Relaxed crystal structures

AuAl2 (Fm-3m), relaxed in PBEsol:
{"group": "Fm-3m", "cell": {"a": 6.003}, "sites": [["Au", "4a", 0, 0, 0], ["Al", "8c", 0.25, 0.25, 0.25]]}

Li2AuAl (F-43m), relaxed in r2SCAN:
{"group": "F-43m", "cell": {"a": 6.17}, "sites": [["Au", "4a", 0, 0, 0], ["Al", "4c", 0.25, 0.25, 0.25], ["Li", "4b", 0.5, 0.5, 0.5], ["Li", "4d", 0.75, 0.75, 0.75]]}

PtAu3Al8 (Pm-3m), relaxed in r2SCAN:
{"group": "Pm-3m", "cell": {"a": 5.984}, "sites": [["Pt", "1a", 0, 0, 0], ["Au", "3c", 0, 0.5, 0.5], ["Al", "8g", 0.2453, 0.2453, 0.2453]]}

PtAu2Al6 (Immm), relaxed in r2SCAN:
{"group": "Immm", "cell": {"a": 4.224, "b": 12.671, "c": 5.99}, "sites": [["Pt", "2a", 0, 0, 0], ["Au", "4g", 0, 0.3334, 0], ["Al", "4j", 0.5, 0, 0.2403], ["Al", "8l", 0, 0.1631, 0.2454]]}

PdAu2Al6 (Immm), relaxed in r2SCAN:
{"group": "Immm", "cell": {"a": 4.226, "b": 12.669, "c": 5.986}, "sites": [["Pd", "2a", 0, 0, 0], ["Au", "4g", 0, 0.3334, 0], ["Al", "4j", 0.5, 0, 0.2405], ["Al", "8l", 0, 0.1632, 0.2454]]}

Pt2Au3Al10 (Immm), relaxed in r2SCAN:
{"group": "Immm", "cell": {"a": 4.205, "b": 21.003, "c": 6.029}, "sites": [["Au", "2a", 0, 0, 0], ["Au", "4g", 0, 0.1995, 0], ["Pt", "4g", 0, 0.4, 0], ["Al", "4j", 0.5, 0, 0.2594], ["Al", "8l", 0, 0.0995, 0.2612], ["Al", "8l", 0, 0.3022, 0.2454]]}

PtAu2Al6 (P-3m1), relaxed in r2SCAN:
{"group": "P-3m1", "cell": {"a": 4.223, "c": 10.373}, "sites": [["Pt", "1a", 0, 0, 0], ["Au", "2d", "1/3", "2/3", 0.333], ["Al", "2c", 0, 0, 0.2426], ["Al", "2d", "1/3", "2/3", 0.0775], ["Al", "2d", "1/3", "2/3", 0.5843]]}

PtAu2Al6 (I4/mmm), relaxed in r2SCAN:
{"group": "I4/mmm", "cell": {"a": 4.218, "c": 18.01}, "sites": [["Pt", "2a", 0, 0, 0], ["Au", "4e", 0, 0, 0.3338], ["Al", "8g", 0, 0.5, 0.0798], ["Al", "4d", 0, 0.5, 0.25]]}
